Relaxed structures from a DFT study of interstitial H near the interface of amorphous Al2O3 on amorphous InGa3Zn2O8

They can include metastable forms and reference structures, such as a clean host or a free molecule. Learned potentials proposed many of the starting structures, and made any amorphous part.

A periodic cell (Al52Ga30HIn10O158Zn20, charge +1), relaxed in r2SCAN:
271
Lattice="11 0 0 0 11 0 0 0 25.3497" pbc="T T T"
Ga 8.356 3.903 0.219
O 7.857 9.384 0.224
O 0.276 9.914 0.281
In 2.506 3.909 0.421
Zn 7.533 0.329 0.702
Zn 3.597 0.691 0.675
O 5.616 7.198 0.744
Ga 5.536 5.23 0.948
Ga 9.578 9.1 0.919
Ga 3.428 7.342 0.988
O 3.679 5.473 1.149
O 5.783 3.191 1.201
O 8.939 5.464 1.151
In 10.97 6.198 1.234
O 1.507 7.732 1.187
O 8.972 2.826 1.608
O 2.982 2.302 1.671
Zn 10.915 2.882 1.678
O 3.287 10.121 1.728
O 0.363 1.002 1.752
Zn 1.441 9.702 1.89
O 8.978 10.56 2.14
O 6.261 0.353 2.186
O 0.773 4.474 2.314
O 9.857 7.804 2.319
Ga 6.027 2.1 2.617
O 6.008 5.497 2.786
Zn 8.298 6.413 2.755
O 3.922 7.828 2.761
Ga 10.293 0.392 3.135
O 7.254 8.002 3.102
Zn 8.663 3.701 3.253
Ga 5.617 7.281 3.278
Ga 2.805 2.018 3.448
Ga 3.858 9.88 3.441
In 7.289 10.015 3.464
O 0.371 9.84 3.592
O 7.271 2.465 3.937
O 4.632 2.553 3.859
Zn 4.764 4.589 3.896
O 0.939 6.73 3.865
Ga 10.698 8.082 3.95
O 2.868 0.357 4.139
Ga 1.248 4.827 4.061
O 10.006 1.845 4.28
O 8.715 5.251 4.302
Zn 2.79 7.14 4.292
O 5.42 9.789 4.403
O 1.736 2.955 4.574
O 3.094 5.215 4.669
O 2.955 8.909 5.017
O 8.621 10.682 4.962
O 5.165 7.214 5.123
Zn 1.599 10.324 5.098
Ga 8.307 1.535 5.197
Ga 5.457 2.466 5.557
O 5.884 4.267 5.628
O 10.05 8.032 5.641
Zn 10.701 2.929 5.826
O 0.512 4.719 5.814
Ga 4.623 8.836 5.94
O 6.643 1.186 6.118
In 7.808 4.991 6.202
Zn 4.811 5.885 6.404
O 8.759 2.872 6.495
In 2.444 3.898 6.498
Zn 10.746 6.35 6.587
O 4.008 2.411 6.733
In 9.112 9.569 6.709
O 0.663 10.314 6.736
O 4.521 10.436 6.978
O 7.08 9.177 7.245
Ga 6.3 10.824 7.325
O 0.955 2.492 7.423
O 1.354 7.059 7.444
O 9.188 5.752 7.484
Zn 1.636 0.687 7.604
O 6.322 6.011 7.649
O 3.654 5.086 7.742
O 4.239 8.021 7.745
Ga 0.901 8.755 7.791
O 8.877 0.259 8.08
Ga 4.433 1.895 8.443
In 8.026 2.206 8.464
O 10.149 8.848 8.466
Ga 3.873 9.745 8.635
O 6.105 1.122 8.694
Zn 2.879 6.695 8.689
In 6.176 7.818 8.787
O 3.12 0.705 8.877
Ga 5.435 4.821 8.914
O 2.094 9.384 9.012
O 7.11 3.978 9.069
Ga 0.351 2.718 9.184
Zn 8.756 5.12 9.232
O 9.642 3.224 9.541
O 4.495 3.273 9.646
O 5.402 9.652 9.718
O 0.22 0.899 9.765
Ga 9.58 10.938 9.796
O 1.598 3.907 9.857
Ga 9.521 7.902 9.902
O 4.857 6.286 9.956
O 7.788 7.35 9.98
Zn 1.831 10.966 10.273
O 10.033 6.212 10.386
Zn 6.299 0.206 10.549
O 8.182 0.994 10.555
O 2.061 6.864 10.584
Ga 3.101 3.337 10.824
O 9.813 9.47 10.98
In 0.705 5.348 11.183
O 2.476 1.728 11.541
O 2.746 9.871 11.524
In 9.113 2.587 11.662
Zn 7.901 6.317 11.723
Ga 4.507 6.323 11.768
Ga 2.196 8.185 11.847
O 5.346 1.06 12.036
O 3.566 4.654 12.041
O 0.003 3.477 12.104
O 8.225 4.46 12.132
Zn 3.689 0.255 12.412
O 6.13 6.877 12.415
Ga 0.951 1.745 12.637
O 10.274 1.009 12.763
Ga 9.844 9.125 12.835
O 3.538 7.462 12.925
O 8.53 7.834 12.97
O 0.659 8.38 13.005
H 1.553 10.306 13.058
O 0.621 5.673 13.268
Ga 6.208 1.872 13.409
Ga 6.768 8.235 13.538
O 1.816 0.065 13.605
O 8.051 2.11 13.616
O 6.011 3.683 13.663
Zn 4.125 4.119 13.775
Al 7.842 4.113 13.825
O 6.598 10.036 13.761
Al 0.186 4.101 13.927
O 1.406 2.785 14.023
Al 0.714 7.086 14.27
O 9.734 10.025 14.435
Ga 9.465 0.938 14.567
O 9.536 4.036 14.602
O 7.513 5.628 14.782
Al 3.78 7.52 14.772
O 4.227 5.722 14.99
O 5.533 1.363 15.108
O 5.784 7.63 15.082
O 3.414 9.319 15.075
O 2.129 6.845 15.231
O 10.361 7.292 15.343
Al 2.064 10.474 15.292
Al 6.502 10.841 15.301
O 3.335 3.454 15.512
Al 5.896 5.806 15.618
Al 8.797 6.498 15.731
Al 1.528 2.548 15.801
O 0.874 4.342 15.786
Al 2.577 5.17 15.838
O 8.093 0.374 15.905
O 10.575 1.927 15.853
Al 9.973 9.006 15.949
O 2.374 1.012 16.026
O 8.299 8.226 16.088
O 0.692 9.671 16.075
Al 4.833 2.707 16.166
Al 9.809 3.553 16.385
O 5.857 4.142 16.469
O 5.784 9.81 16.512
Al 6.635 8.224 16.746
Al 4.127 9.35 16.741
O 9.034 5.186 16.932
O 8.136 2.871 16.956
O 4.115 7.646 17.022
O 6.739 6.387 17.175
Al 7.364 4.432 17.372
Al 8.04 1.206 17.477
O 2.646 5.319 17.587
O 2.925 10.217 17.565
O 4.4 1.965 17.664
O 1.631 2.608 17.748
Al 1.182 9.629 17.812
Al 2.77 1.059 17.912
O 10.277 9.133 18.135
O 10.403 3.485 18.175
Al 2.944 6.982 18.153
O 1.486 7.964 18.243
O 6.617 0.618 18.334
Al 1.294 4.359 18.363
O 9.456 0.832 18.472
Al 0.012 1.828 18.53
O 6.938 8.552 18.472
O 1.001 0.249 18.571
O 0.21 5.742 18.589
Al 7.336 6.847 18.94
Al 9.552 5.07 18.954
Al 10.835 7.446 18.967
O 7.595 4.79 19.089
O 9.082 6.876 19.08
Al 5.226 1.567 19.214
Al 6.46 10.067 19.401
Al 9.541 10.273 19.355
O 4.79 9.365 19.617
O 3.479 0.943 19.654
O 3.549 6.803 19.777
O 6.051 2.916 20.135
O 1.986 4.261 20.073
O 6.046 6.452 20.093
O 0.567 1.929 20.239
O 8.05 10.113 20.233
Al 1.083 0.181 20.476
Al 6.228 4.708 20.53
O 5.785 0.465 20.625
Al 4.986 7.846 20.62
O 2.186 9.758 20.574
O 9.876 4.71 20.676
O 0.268 7.51 20.685
Al 3.871 10.483 20.675
Al 3.034 5.512 20.837
O 10.535 10.355 20.772
Al 1.399 3.049 21.253
O 4.461 4.615 21.397
Al 6.656 1.815 21.489
Al 0.13 5.839 21.548
Al 1.811 8.169 21.534
O 6.33 8.625 21.575
O 1.889 6.27 21.936
O 3.678 8.22 21.875
Al 7.697 9.592 21.894
O 8.336 2.356 21.965
O 7.269 4.892 22.032
Al 8.949 4.218 22.14
O 1.1 0.43 22.27
O 2.778 2.46 22.251
O 0.509 4.003 22.398
O 3.999 10.939 22.484
Al 10.714 10.201 22.591
Al 4.217 3.405 22.668
O 9.185 9.073 22.716
O 7.189 0.122 22.847
O 5.705 2.465 22.848
O 9.861 6.042 22.776
Al 2.572 0.838 23.048
O 0.905 8.854 23.035
Al 6.649 5.78 23.444
O 5.076 6.407 23.439
Al 8.534 1.386 23.465
Al 9.32 7.488 23.547
Al 4.284 7.927 23.478
Al 5.46 10.815 23.526
O 10.032 0.495 23.875
O 9.319 3.763 23.935
O 7.649 7.128 24.039
Al 0.083 3.987 24.07
O 5.46 9.152 24.139
O 4.101 3.498 24.428
O 2.956 8.034 24.634
O 2.155 0.567 24.701
Al 5.757 2.605 24.768
O 6.69 4.589 24.823
Al 1.127 8.407 24.778
O 5.177 0.872 24.907
O 7.582 1.931 24.869
O 0.965 5.188 24.995
O 10.336 7.72 24.987
O 0.561 2.616 25.081
Al 6.647 8.205 25.071
Al 0.446 0.769 25.229

A periodic cell (Al52Ga30HIn10O158Zn20, charge -1), relaxed in r2SCAN:
271
Lattice="11 0 0 0 11 0 0 0 25.3497" pbc="T T T"
Ga 8.371 3.92 0.242
O 7.879 9.373 0.232
O 0.292 9.914 0.298
In 2.52 3.912 0.433
Zn 7.589 0.335 0.72
Zn 3.611 0.672 0.695
O 5.625 7.193 0.745
Ga 9.595 9.091 0.94
Ga 5.544 5.239 0.978
Ga 3.441 7.354 1.025
O 8.943 5.487 1.147
O 5.792 3.19 1.223
O 3.686 5.479 1.155
In 10.978 6.2 1.237
O 1.517 7.735 1.198
O 8.989 2.833 1.613
O 2.993 2.297 1.67
Zn 10.934 2.88 1.711
O 3.303 10.097 1.741
O 0.356 0.996 1.783
Zn 1.449 9.717 1.922
O 8.991 10.559 2.137
O 6.268 0.34 2.153
O 0.784 4.492 2.315
O 9.87 7.794 2.334
Ga 6.026 2.075 2.631
O 5.993 5.507 2.821
Zn 8.3 6.38 2.788
O 3.933 7.825 2.799
O 7.261 7.986 3.134
Ga 10.282 0.38 3.188
Zn 8.701 3.606 3.322
Ga 5.617 7.284 3.362
Ga 2.81 2.016 3.452
Ga 3.849 9.856 3.478
In 7.281 10.014 3.458
O 0.385 9.839 3.612
O 7.275 2.391 3.948
O 4.64 2.506 3.879
Zn 4.788 4.535 3.928
O 0.998 6.759 3.885
Ga 10.728 8.08 3.961
O 2.841 0.346 4.113
Ga 1.282 4.848 4.063
O 9.972 1.869 4.287
O 8.689 5.2 4.311
Zn 2.837 7.168 4.411
O 5.43 9.808 4.402
O 1.739 2.975 4.543
O 3.121 5.218 4.677
O 8.667 10.666 4.912
O 3.006 8.952 5.091
O 5.132 7.253 5.183
Zn 1.626 10.351 5.164
Ga 8.267 1.488 5.267
Ga 5.447 2.378 5.61
O 5.877 4.2 5.635
O 10.007 7.978 5.616
Zn 10.69 2.93 5.835
O 0.501 4.728 5.786
Ga 4.727 8.932 6.043
O 6.631 1.107 6.181
In 7.774 4.967 6.224
Zn 4.774 5.848 6.383
O 8.75 2.845 6.523
In 2.419 3.88 6.523
Zn 10.73 6.324 6.599
In 8.977 9.468 6.646
O 3.979 2.418 6.738
O 0.528 10.319 6.677
O 6.928 9.052 7.054
O 4.553 10.495 7.092
O 0.948 2.52 7.385
O 9.155 5.764 7.47
O 1.289 7.094 7.476
O 6.279 5.985 7.608
Ga 6.366 10.776 7.61
O 3.594 5.131 7.723
Zn 1.433 0.621 7.786
Ga 0.801 8.79 7.764
O 4.193 8.09 7.864
O 8.497 0.125 8.057
Ga 4.357 1.896 8.459
In 7.989 2.262 8.502
O 10.038 8.928 8.463
Zn 2.865 6.756 8.677
O 6.069 1.281 8.759
In 6.162 7.775 8.764
Ga 3.835 9.81 8.782
O 3.061 0.724 8.95
Ga 5.412 4.815 8.933
O 1.965 9.504 8.946
Ga 0.312 2.796 9.147
O 7.101 4.04 9.099
Zn 8.756 5.194 9.265
O 0.092 0.908 9.385
O 9.609 3.306 9.497
O 5.682 9.798 9.487
O 4.428 3.318 9.625
Ga 9.521 10.903 9.681
O 1.6 3.95 9.796
O 4.903 6.296 9.946
O 7.795 7.186 9.921
Ga 9.479 7.906 9.907
O 10.196 6.291 10.276
Zn 1.759 10.947 10.401
O 8.243 1.071 10.515
Zn 6.351 0.319 10.576
O 2.298 6.929 10.678
Ga 3.047 3.327 10.832
O 9.592 9.479 10.952
In 0.813 5.433 11.175
O 3.28 9.747 11.152
O 2.515 1.742 11.557
H 0.708 10.8 11.596
In 9.155 2.64 11.653
Zn 7.698 6.301 11.735
Ga 4.281 6.43 11.695
Ga 2.253 8.42 11.879
O 5.374 1.077 12.039
O 10.956 3.619 11.97
O 3.495 4.692 12.019
O 8.156 4.482 12.13
Zn 3.726 0.183 12.402
O 5.965 6.975 12.367
Ga 1.082 1.27 12.744
Ga 9.823 9.087 12.781
O 10.227 1.166 12.886
O 8.454 7.825 12.945
O 0.622 8.296 12.892
O 3.434 7.515 13.031
O 0.798 5.58 13.297
Ga 6.169 1.904 13.424
Ga 6.692 8.258 13.51
O 2.139 10.927 13.534
O 7.999 2.158 13.641
O 5.965 3.71 13.704
Al 0.168 3.987 13.73
Zn 4.093 4.172 13.735
Al 7.835 4.091 13.826
O 6.557 10.048 13.784
O 1.3 2.644 13.983
Al 0.784 7.044 14.202
O 9.738 10.026 14.366
Ga 9.436 0.978 14.59
O 9.573 4.037 14.558
O 7.516 5.602 14.792
Al 3.759 7.505 14.842
O 4.214 5.716 15.027
O 5.524 1.372 15.132
O 5.811 7.614 15.105
O 10.375 7.277 15.21
O 3.451 9.271 15.183
Al 2.112 10.443 15.196
O 2.103 6.83 15.313
Al 6.481 10.854 15.319
O 3.304 3.43 15.474
Al 5.895 5.795 15.628
Al 8.835 6.483 15.673
Al 1.501 2.487 15.769
Al 10.015 8.984 15.812
O 8.091 0.375 15.902
O 10.567 1.899 15.927
O 0.856 4.26 15.866
Al 2.536 5.13 15.852
O 0.713 9.653 16.045
O 2.342 0.951 16.059
O 8.361 8.21 16.089
Al 4.816 2.723 16.157
Al 9.915 3.6 16.354
O 5.86 4.141 16.498
O 5.808 9.803 16.545
Al 6.683 8.217 16.73
Al 4.151 9.329 16.821
O 8.185 2.894 16.938
O 9.087 5.207 16.91
O 4.162 7.617 17.08
O 6.774 6.38 17.179
Al 7.407 4.443 17.346
Al 8.073 1.232 17.464
O 2.666 5.285 17.604
O 4.4 1.968 17.661
O 2.963 10.2 17.663
O 1.645 2.574 17.774
Al 1.196 9.619 17.795
Al 2.773 1.039 17.915
O 10.428 3.495 18.2
Al 2.957 6.951 18.162
O 1.516 7.953 18.244
O 10.333 9.127 18.211
O 6.644 0.641 18.33
Al 1.295 4.332 18.353
O 9.46 0.831 18.492
Al 0.028 1.819 18.514
O 6.975 8.553 18.464
O 1.002 0.229 18.59
O 0.241 5.744 18.616
Al 7.364 6.845 18.928
Al 9.58 5.069 18.96
Al 10.862 7.456 18.98
O 7.625 4.785 19.078
O 9.107 6.869 19.104
Al 5.239 1.578 19.205
Al 6.492 10.081 19.372
Al 9.565 10.271 19.373
O 4.837 9.363 19.649
O 3.503 0.954 19.672
O 3.561 6.796 19.797
O 6.067 2.925 20.136
O 1.992 4.25 20.085
O 6.071 6.453 20.087
O 0.572 1.918 20.245
O 8.061 10.097 20.243
Al 1.09 0.175 20.483
Al 6.257 4.713 20.521
O 5.813 0.476 20.623
Al 5.011 7.838 20.641
O 2.209 9.762 20.604
O 9.889 4.71 20.69
O 0.294 7.511 20.704
Al 3.892 10.492 20.677
Al 3.042 5.499 20.843
O 10.538 10.364 20.807
Al 1.406 3.036 21.257
O 4.478 4.613 21.402
Al 6.667 1.827 21.487
Al 1.834 8.166 21.549
Al 0.146 5.839 21.552
O 6.351 8.584 21.63
O 3.696 8.209 21.895
Al 7.707 9.577 21.903
O 8.348 2.353 21.98
O 7.286 4.891 22.038
O 1.904 6.255 21.953
Al 8.97 4.219 22.153
O 1.116 0.433 22.285
O 2.791 2.46 22.265
O 0.51 3.98 22.411
O 4.02 10.938 22.492
Al 10.731 10.203 22.611
Al 4.231 3.406 22.675
O 9.199 9.069 22.732
O 9.88 6.044 22.785
O 7.202 0.108 22.861
O 5.722 2.471 22.854
Al 2.59 0.835 23.061
O 0.926 8.855 23.054
O 5.09 6.397 23.449
Al 8.537 1.372 23.473
Al 6.663 5.772 23.456
Al 4.304 7.92 23.497
Al 5.475 10.812 23.541
Al 9.334 7.485 23.56
O 10.04 0.492 23.893
O 9.327 3.772 23.952
Al 0.094 3.975 24.084
O 7.665 7.117 24.055
O 5.472 9.152 24.164
O 4.115 3.505 24.435
O 2.165 0.564 24.715
O 2.976 8.033 24.654
Al 5.768 2.61 24.784
O 6.697 4.583 24.839
Al 1.148 8.411 24.798
O 5.169 0.883 24.903
O 7.59 1.922 24.877
O 0.976 5.182 24.997
O 10.355 7.721 24.996
O 0.568 2.61 25.103
Al 6.664 8.199 25.085
Al 0.457 0.767 25.258

A periodic cell (Al52Ga30HIn10O158Zn20, charge -1), relaxed in r2SCAN:
271
Lattice="11 0 0 0 11 0 0 0 25.3497" pbc="T T T"
Ga 8.354 3.931 0.227
O 7.871 9.388 0.191
O 0.279 9.912 0.272
In 2.494 3.911 0.453
Zn 7.593 0.348 0.722
Zn 3.592 0.671 0.694
O 5.576 7.2 0.652
Ga 9.582 9.096 0.921
Ga 5.526 5.243 0.955
Ga 3.446 7.365 0.989
O 3.672 5.486 1.133
O 8.951 5.496 1.106
O 5.781 3.203 1.2
O 1.52 7.74 1.171
In 10.993 6.201 1.253
O 8.969 2.841 1.592
O 2.987 2.285 1.667
Zn 10.911 2.854 1.722
O 3.289 10.073 1.7
O 0.347 0.975 1.778
Zn 1.427 9.718 1.911
O 8.984 10.567 2.103
O 6.264 0.355 2.155
O 0.812 4.453 2.284
O 9.864 7.805 2.314
Ga 6.03 2.097 2.613
Zn 8.294 6.403 2.74
O 6.005 5.527 2.776
O 3.942 7.815 2.77
O 7.247 8.014 3.029
Ga 10.264 0.366 3.196
Zn 8.714 3.653 3.297
Ga 5.629 7.296 3.353
Ga 3.849 9.845 3.432
Ga 2.82 2.007 3.454
In 7.286 10.025 3.457
O 0.375 9.823 3.606
O 0.956 6.721 3.801
O 4.641 2.536 3.854
O 7.277 2.452 3.923
Zn 4.788 4.575 3.901
Ga 1.272 4.816 4.047
Ga 10.705 8.059 3.961
O 2.855 0.326 4.098
O 9.993 1.918 4.241
O 8.723 5.258 4.275
Zn 2.794 7.138 4.311
O 5.423 9.752 4.371
O 1.745 2.955 4.556
O 3.109 5.222 4.647
O 8.721 10.703 4.862
O 2.971 8.904 5.036
Zn 1.615 10.329 5.137
Ga 8.309 1.536 5.21
O 5.19 7.215 5.17
Ga 5.483 2.441 5.562
O 5.903 4.255 5.599
O 10.052 7.985 5.647
Zn 10.697 2.944 5.843
O 0.521 4.735 5.787
Ga 4.654 8.86 5.973
O 6.652 1.118 6.074
In 7.828 5.008 6.193
Zn 4.832 5.839 6.413
O 8.745 2.892 6.489
In 2.45 3.889 6.502
Zn 10.761 6.326 6.628
O 4.029 2.428 6.717
In 9.123 9.576 6.664
O 0.574 10.296 6.71
O 4.567 10.454 6.996
O 7.084 9.136 7.165
O 0.953 2.513 7.42
Ga 6.36 10.816 7.404
O 9.207 5.718 7.513
O 6.345 5.974 7.647
O 1.31 7.055 7.57
Zn 1.518 0.642 7.709
O 3.649 5.091 7.753
O 4.246 8.045 7.763
Ga 0.851 8.769 7.822
O 8.759 0.262 8.028
Ga 4.422 1.919 8.435
In 8.021 2.256 8.477
O 10.099 8.953 8.539
O 6.11 1.187 8.695
Zn 2.947 6.743 8.669
Ga 3.881 9.782 8.664
In 6.215 7.805 8.759
O 3.124 0.731 8.88
Ga 5.457 4.815 8.966
O 2.066 9.464 8.965
Ga 0.334 2.743 9.165
O 7.125 4.002 9.21
Zn 8.776 5.16 9.289
O 9.635 3.228 9.59
O 5.51 9.689 9.624
O 0.227 0.862 9.65
O 4.461 3.28 9.673
Ga 9.58 10.879 9.711
O 4.895 6.308 9.943
O 1.535 3.9 10.011
O 7.815 7.241 9.982
Ga 9.517 7.917 9.96
Zn 1.884 0.037 10.326
O 10.172 6.267 10.355
Zn 6.308 0.235 10.549
O 8.203 0.951 10.553
O 2.373 6.981 10.745
Ga 3.092 3.293 10.88
O 9.773 9.471 11.039
In 0.868 5.574 11.206
O 3.032 9.867 11.327
O 2.379 1.71 11.592
In 9.039 2.557 11.655
H 0.574 3.168 11.73
Zn 7.726 6.286 11.741
Ga 4.293 6.448 11.701
Ga 2.231 8.411 11.998
O 5.336 1.072 12.053
O 10.852 3.687 12.11
O 3.502 4.685 12.056
O 8.189 4.46 12.177
O 5.983 6.923 12.408
Zn 3.74 0.166 12.532
O 10.293 1.079 12.838
Ga 1.107 1.281 12.936
Ga 9.806 9.074 12.866
O 8.453 7.806 13.015
O 0.618 8.32 13.009
O 3.487 7.543 13.078
O 0.754 5.641 13.332
Ga 6.187 1.857 13.438
Ga 6.685 8.234 13.535
O 2.058 10.883 13.593
O 8.037 2.103 13.657
O 6.004 3.665 13.745
Zn 4.152 4.184 13.754
O 6.529 10.031 13.805
Al 7.831 4.097 13.861
O 1.315 2.719 14.011
Al 0.191 4.099 13.967
Al 0.768 7.077 14.302
O 9.721 10.016 14.459
Ga 9.433 0.935 14.6
O 9.539 4.048 14.63
O 7.5 5.602 14.831
Al 3.788 7.529 14.885
O 5.515 1.351 15.149
O 4.22 5.716 15.051
O 5.801 7.613 15.145
O 3.479 9.298 15.221
O 10.372 7.268 15.331
Al 2.112 10.427 15.273
Al 6.467 10.828 15.346
O 2.127 6.852 15.351
O 3.312 3.432 15.499
Al 5.89 5.799 15.667
Al 8.812 6.48 15.727
Al 1.522 2.529 15.809
O 0.88 4.317 15.795
O 8.065 0.369 15.931
O 10.552 1.918 15.91
Al 2.578 5.149 15.863
Al 9.996 8.983 15.946
O 2.329 0.977 16.062
O 8.333 8.198 16.141
O 0.717 9.64 16.081
Al 4.815 2.706 16.175
Al 9.795 3.545 16.412
O 5.833 4.138 16.526
O 5.808 9.792 16.586
Al 6.668 8.21 16.784
Al 4.157 9.334 16.886
O 8.123 2.872 16.983
O 9.035 5.184 16.958
O 4.14 7.616 17.101
O 6.742 6.369 17.225
Al 7.356 4.437 17.399
Al 8.017 1.202 17.5
O 2.647 5.282 17.618
O 2.927 10.217 17.648
O 4.382 1.955 17.676
O 1.624 2.603 17.767
Al 1.189 9.622 17.822
Al 2.754 1.051 17.928
O 10.4 3.487 18.197
Al 2.926 6.95 18.174
O 10.288 9.126 18.159
O 1.488 7.956 18.268
O 6.607 0.609 18.37
Al 1.284 4.345 18.387
O 9.447 0.836 18.478
Al 0.003 1.822 18.524
O 6.955 8.533 18.52
O 0.977 0.243 18.583
O 0.212 5.741 18.594
Al 9.555 5.067 18.969
Al 7.34 6.83 18.979
Al 10.836 7.444 18.987
O 7.601 4.778 19.12
O 9.086 6.866 19.121
Al 5.214 1.55 19.224
Al 9.554 10.282 19.36
Al 6.457 10.032 19.468
O 4.754 9.358 19.576
O 3.456 0.951 19.681
O 3.535 6.786 19.801
O 6.052 2.892 20.145
O 1.966 4.261 20.101
O 6.034 6.434 20.114
O 0.554 1.931 20.242
O 8.07 10.166 20.245
Al 1.081 0.185 20.481
Al 6.22 4.685 20.545
O 5.752 0.442 20.641
Al 4.969 7.839 20.6
O 2.172 9.757 20.58
O 9.89 4.7 20.688
O 0.276 7.494 20.704
Al 3.86 10.474 20.68
O 10.54 10.352 20.784
Al 3.03 5.498 20.865
Al 1.386 3.036 21.27
O 4.453 4.581 21.39
Al 6.656 1.786 21.501
Al 1.81 8.174 21.545
O 6.344 8.691 21.455
Al 0.139 5.827 21.575
O 3.684 8.252 21.863
Al 7.71 9.618 21.895
O 8.335 2.358 21.955
O 7.269 4.882 22.034
O 1.898 6.271 21.966
Al 8.948 4.213 22.142
O 1.095 0.443 22.273
O 2.768 2.457 22.265
O 0.508 3.999 22.417
O 3.984 10.939 22.49
Al 10.714 10.212 22.603
Al 4.212 3.391 22.68
O 9.185 9.074 22.716
O 7.184 0.146 22.83
O 5.7 2.454 22.849
O 9.849 6.034 22.781
O 0.908 8.864 23.036
Al 2.564 0.837 23.064
O 5.08 6.418 23.327
Al 6.644 5.782 23.437
Al 8.548 1.428 23.477
Al 4.286 7.931 23.468
Al 5.454 10.837 23.521
Al 9.321 7.488 23.553
O 10.026 0.502 23.876
O 9.313 3.727 23.928
O 7.64 7.139 24.01
Al 0.078 3.969 24.092
O 5.486 9.157 24.082
O 4.097 3.507 24.432
O 2.963 8.041 24.616
O 2.146 0.561 24.711
Al 5.746 2.605 24.781
O 6.684 4.605 24.817
Al 1.133 8.413 24.784
O 5.148 0.879 24.898
O 7.565 1.932 24.867
O 0.958 5.184 24.989
O 10.346 7.721 24.978
O 0.551 2.602 25.099
Al 6.653 8.222 25.055
Al 0.444 0.763 25.261
